Relaxed structures: P-6m2 WC(10-10) on R-3m BaNiF6(11-20)

11 cells of WC(10-10) on 3 of BaNiF6(11-20), with [2-423] along [1-102]; the film is strained by −0.4% and −3.8% in the plane and +1.2% along its normal. The learned potential PET-MAD placed the film on the substrate, for up to three pairs of terminations. DFT then relaxed up to 6 Å on each side of the interface, with the rest of the substrate held and the rest of the film rigid, and the same atoms of each slab alone.

The interface (15 Ba, 55 C, 90 F, 15 Ni and 55 W atoms), relaxed in r2SCAN+rVV10:
230
Lattice="-1.4422 6.0555 0 -12.8886 -6.0555 0 0 0 43.2" pbc="T T F"
F -12.351 -3.642 6.635
F -10.128 -2.385 6.611
F -5.351 -2.385 6.611
F -9.016 2.413 6.635
F -4.24 2.413 6.635
F -2.017 3.671 6.611
F -10.444 -4.63 7.8
Ni -11.222 -3.021 7.836
Ni -6.445 -3.021 7.836
F -11.998 -1.412 7.836
F -7.221 -1.412 7.836
F -7.109 1.426 7.8
F -2.332 1.426 7.8
Ni -3.11 3.034 7.836
F -3.887 4.644 7.836
Ba -12.889 -6.047 7.982
Ba -9.554 0.008 7.982
Ba -4.777 0.008 7.982
F -12.325 -3.629 9.123
F -10.083 -2.429 9.1
F -5.306 -2.429 9.1
F -8.99 2.427 9.123
F -4.213 2.427 9.123
F -1.971 3.627 9.1
F -13.078 -0.574 10.333
F -8.301 -0.574 10.333
F -3.524 -0.574 10.333
F -10.823 0.594 10.325
F -6.046 0.594 10.325
F -1.269 0.594 10.325
Ba -8.835 -3.025 11.533
Ba -5.5 3.031 11.533
Ba -0.723 3.031 11.533
F -11.246 -4.439 11.571
F -11.199 -1.608 11.552
F -6.422 -1.608 11.552
Ni -11.944 0.004 11.574
Ni -7.167 0.004 11.574
Ni -2.39 0.004 11.574
F -7.911 1.617 11.571
F -3.134 1.617 11.571
F -3.087 4.447 11.552
F -13.08 -0.583 12.809
F -8.303 -0.583 12.809
F -3.526 -0.583 12.809
F -10.805 0.583 12.809
F -6.028 0.583 12.809
F -1.251 0.583 12.809
F -12.358 -3.611 13.956
F -10.084 -2.445 13.956
F -5.307 -2.445 13.956
F -9.024 2.445 13.956
F -4.247 2.445 13.956
F -1.972 3.611 13.956
F -10.48 -4.645 15.194
Ni -11.221 -3.028 15.194
Ni -6.444 -3.028 15.194
F -11.963 -1.41 15.194
F -7.186 -1.41 15.194
Ba -9.554 0 15.194
Ba -4.777 0 15.194
Ba 0 0 15.194
F -7.145 1.41 15.194
F -2.368 1.41 15.194
Ni -3.11 3.028 15.194
F -3.851 4.645 15.194
F -12.358 -3.611 16.432
F -10.084 -2.445 16.432
F -5.307 -2.445 16.432
F -9.024 2.445 16.432
F -4.247 2.445 16.432
F -1.972 3.611 16.432
F -13.08 -0.583 17.58
F -8.303 -0.583 17.58
F -3.526 -0.583 17.58
F -10.805 0.583 17.58
F -6.028 0.583 17.58
F -1.251 0.583 17.58
F -11.263 -4.426 18.787
Ba -8.838 -3.023 18.84
F -6.401 -1.627 18.808
Ni -11.959 0.021 18.807
Ni -7.15 -0.014 18.807
Ni -2.382 -0.005 18.808
F -3.148 1.6 18.845
Ba -5.489 3.019 18.831
F -3.075 4.443 18.802
F -11.194 -1.584 18.87
F -7.903 1.595 18.852
Ba -0.724 3.042 18.882
F -13.098 -0.556 20.045
F -5.989 0.572 20.027
F -8.252 -0.626 20.079
F -3.493 -0.631 20.06
F -1.269 0.6 20.063
F -10.856 0.652 20.064
F -12.458 -3.676 21.288
F -9.131 2.436 21.282
F -1.894 3.773 21.301
F -10.066 -2.398 21.436
F -5.265 -2.429 21.374
F -4.263 2.43 21.421
Ba -4.743 -0.034 22.238
Ba -9.567 0.081 22.207
Ba -12.897 -5.994 22.299
F -7.045 1.275 22.416
F -12.013 -1.242 22.526
Ni -11.33 -2.901 22.612
Ni -7.817 2.887 22.591
Ni -3.065 3.077 22.611
F -2.327 1.44 22.692
F -3.917 4.657 22.71
F -10.53 -4.494 22.875
F -7.038 -1.53 22.944
F -12.443 -3.285 24.04
F -8.755 2.085 23.96
F -2.049 3.699 24.038
F -10.287 -1.88 24.236
F -4.178 2.283 24.208
F -6.46 3.252 24.201
C -10.604 -1.925 25.643
C -3.965 2.471 25.63
C -6.612 3.058 25.626
C -7.955 -2.434 25.849
C -13.383 -1.332 25.786
C -1.837 -0.788 25.825
C -4.555 -0.268 25.765
C -7.27 0.273 25.789
C -10.042 0.812 25.795
C -1.188 1.88 25.814
C -11.288 -4.713 25.853
W -12.368 -3.04 26.313
W -2.202 3.594 26.31
W -8.345 1.933 26.361
W -9.604 -3.6 26.468
W -6.257 -1.363 26.458
W -8.955 -0.805 26.48
W -11.718 -0.284 26.454
W -0.121 0.276 26.472
W -2.853 0.837 26.459
W -5.615 1.356 26.459
W -4.949 4.175 26.458
C -8.252 -3.846 28.141
C -11.002 -3.292 28.112
C -4.877 -1.646 28.139
C -10.35 -0.547 28.149
C -4.224 1.11 28.139
C -6.971 1.668 28.114
C -0.842 3.308 28.09
C -3.573 3.849 28.104
C -7.608 -1.091 28.166
C -13.085 0.002 28.165
C -1.491 0.556 28.164
W -12.687 -4.391 28.986
W -6.565 -2.748 28.994
W -9.304 -2.194 29.002
W -12.043 -1.654 28.985
W -3.182 -0.551 28.993
W -5.919 0.014 28.993
W -8.655 0.564 28.995
W -11.393 1.112 28.996
W -2.532 2.215 28.985
W -5.271 2.76 28.991
W -1.888 4.948 28.986
C -11.319 -4.673 30.676
C -7.935 -2.471 30.676
C -10.671 -1.92 30.676
C -13.408 -1.37 30.676
C -1.814 -0.819 30.676
C -4.551 -0.269 30.676
C -7.287 0.282 30.676
C -10.024 0.832 30.676
C -1.167 1.933 30.676
C -3.903 2.484 30.676
C -6.64 3.034 30.676
W -9.627 -3.572 31.538
W -12.364 -3.021 31.538
W -6.243 -1.37 31.538
W -8.98 -0.819 31.538
W -11.716 -0.269 31.538
W -0.122 0.282 31.538
W -2.859 0.832 31.538
W -5.596 1.383 31.538
W -8.332 1.933 31.538
W -2.212 3.585 31.538
W -4.949 4.135 31.538
C -8.262 -3.848 33.224
C -10.999 -3.297 33.224
C -4.878 -1.646 33.224
C -7.615 -1.095 33.224
C -10.352 -0.545 33.224
C -13.088 0.006 33.224
C -1.494 0.556 33.224
C -4.231 1.107 33.224
C -6.968 1.657 33.224
C -0.847 3.309 33.224
C -3.584 3.859 33.224
W -12.688 -4.397 34.096
W -6.567 -2.746 34.096
W -9.304 -2.196 34.096
W -12.041 -1.645 34.096
W -3.183 -0.544 34.096
W -5.92 0.007 34.096
W -8.657 0.557 34.096
W -11.394 1.108 34.096
W -2.536 2.208 34.096
W -5.273 2.759 34.096
W -1.889 4.961 34.096
C -11.321 -4.675 35.796
C -7.937 -2.473 35.796
C -10.674 -1.922 35.796
C -13.411 -1.372 35.796
C -1.817 -0.821 35.796
C -4.553 -0.271 35.796
C -7.29 0.28 35.796
C -10.027 0.83 35.796
C -1.169 1.931 35.796
C -3.906 2.482 35.796
C -6.643 3.032 35.796
W -9.627 -3.573 36.569
W -12.364 -3.023 36.569
W -6.243 -1.371 36.569
W -8.98 -0.821 36.569
W -11.717 -0.27 36.569
W -0.122 0.28 36.569
W -2.859 0.831 36.569
W -5.596 1.381 36.569
W -8.333 1.932 36.569
W -2.212 3.583 36.569
W -4.949 4.134 36.569

The strained slab of P-6m2 WC(10-10) alone (55 C and 55 W atoms), relaxed in r2SCAN+rVV10:
110
Lattice="-1.4422 6.0555 0 -12.8886 -6.0555 0 0 0 24" pbc="T T F"
C -11.328 -4.669 6.598
C -7.944 -2.467 6.598
C -10.68 -1.917 6.598
C -13.417 -1.366 6.598
C -1.823 -0.816 6.598
C -4.56 -0.265 6.598
C -7.296 0.285 6.598
C -10.033 0.836 6.598
C -1.176 1.937 6.598
C -3.913 2.487 6.598
C -6.649 3.038 6.598
W -9.636 -3.568 7.245
W -12.372 -3.018 7.245
W -6.252 -1.366 7.245
W -8.989 -0.816 7.245
W -11.725 -0.265 7.245
W -0.131 0.285 7.245
W -2.868 0.836 7.245
W -5.604 1.386 7.245
W -8.341 1.937 7.245
W -2.22 3.588 7.245
W -4.957 4.139 7.245
C -8.267 -3.844 8.962
C -11.004 -3.293 8.962
C -4.883 -1.642 8.962
C -7.62 -1.091 8.962
C -10.357 -0.541 8.962
C -13.094 0.01 8.962
C -1.5 0.56 8.962
C -4.236 1.111 8.962
C -6.973 1.661 8.962
C -0.852 3.313 8.962
C -3.589 3.863 8.962
W -12.696 -4.394 9.814
W -6.575 -2.743 9.814
W -9.312 -2.192 9.814
W -12.049 -1.642 9.814
W -3.192 -0.541 9.814
W -5.928 0.01 9.814
W -8.665 0.56 9.814
W -11.402 1.111 9.814
W -2.544 2.212 9.814
W -5.281 2.762 9.814
W -1.897 4.964 9.814
C -11.328 -4.67 11.501
C -7.944 -2.468 11.501
C -10.68 -1.917 11.501
C -13.417 -1.367 11.501
C -1.823 -0.816 11.501
C -4.56 -0.266 11.501
C -7.296 0.285 11.501
C -10.033 0.835 11.501
C -1.176 1.936 11.501
C -3.913 2.487 11.501
C -6.649 3.037 11.501
W -9.636 -3.569 12.363
W -12.373 -3.018 12.363
W -6.252 -1.367 12.363
W -8.989 -0.816 12.363
W -11.726 -0.266 12.363
W -0.132 0.285 12.363
W -2.868 0.835 12.363
W -5.605 1.386 12.363
W -8.342 1.936 12.363
W -2.221 3.588 12.363
W -4.958 4.138 12.363
C -8.271 -3.845 14.049
C -11.008 -3.294 14.049
C -4.887 -1.643 14.049
C -7.624 -1.092 14.049
C -10.361 -0.542 14.049
C -13.098 0.009 14.049
C -1.503 0.559 14.049
C -4.24 1.11 14.049
C -6.977 1.66 14.049
C -0.856 3.312 14.049
C -3.593 3.862 14.049
W -12.697 -4.395 14.921
W -6.577 -2.743 14.921
W -9.313 -2.192 14.921
W -12.05 -1.642 14.921
W -3.193 -0.541 14.921
W -5.929 0.01 14.921
W -8.666 0.56 14.921
W -11.403 1.111 14.921
W -2.545 2.212 14.921
W -5.282 2.762 14.921
W -1.898 4.964 14.921
C -11.33 -4.672 16.62
C -7.947 -2.47 16.62
C -10.683 -1.919 16.62
C -13.42 -1.369 16.62
C -1.826 -0.818 16.62
C -4.563 -0.268 16.62
C -7.299 0.283 16.62
C -10.036 0.833 16.62
C -1.179 1.934 16.62
C -3.915 2.485 16.62
C -6.652 3.035 16.62
W -9.636 -3.57 17.394
W -12.373 -3.02 17.394
W -6.252 -1.368 17.394
W -8.989 -0.818 17.394
W -11.726 -0.267 17.394
W -0.132 0.283 17.394
W -2.869 0.834 17.394
W -5.605 1.384 17.394
W -8.342 1.935 17.394
W -2.221 3.586 17.394
W -4.958 4.137 17.394
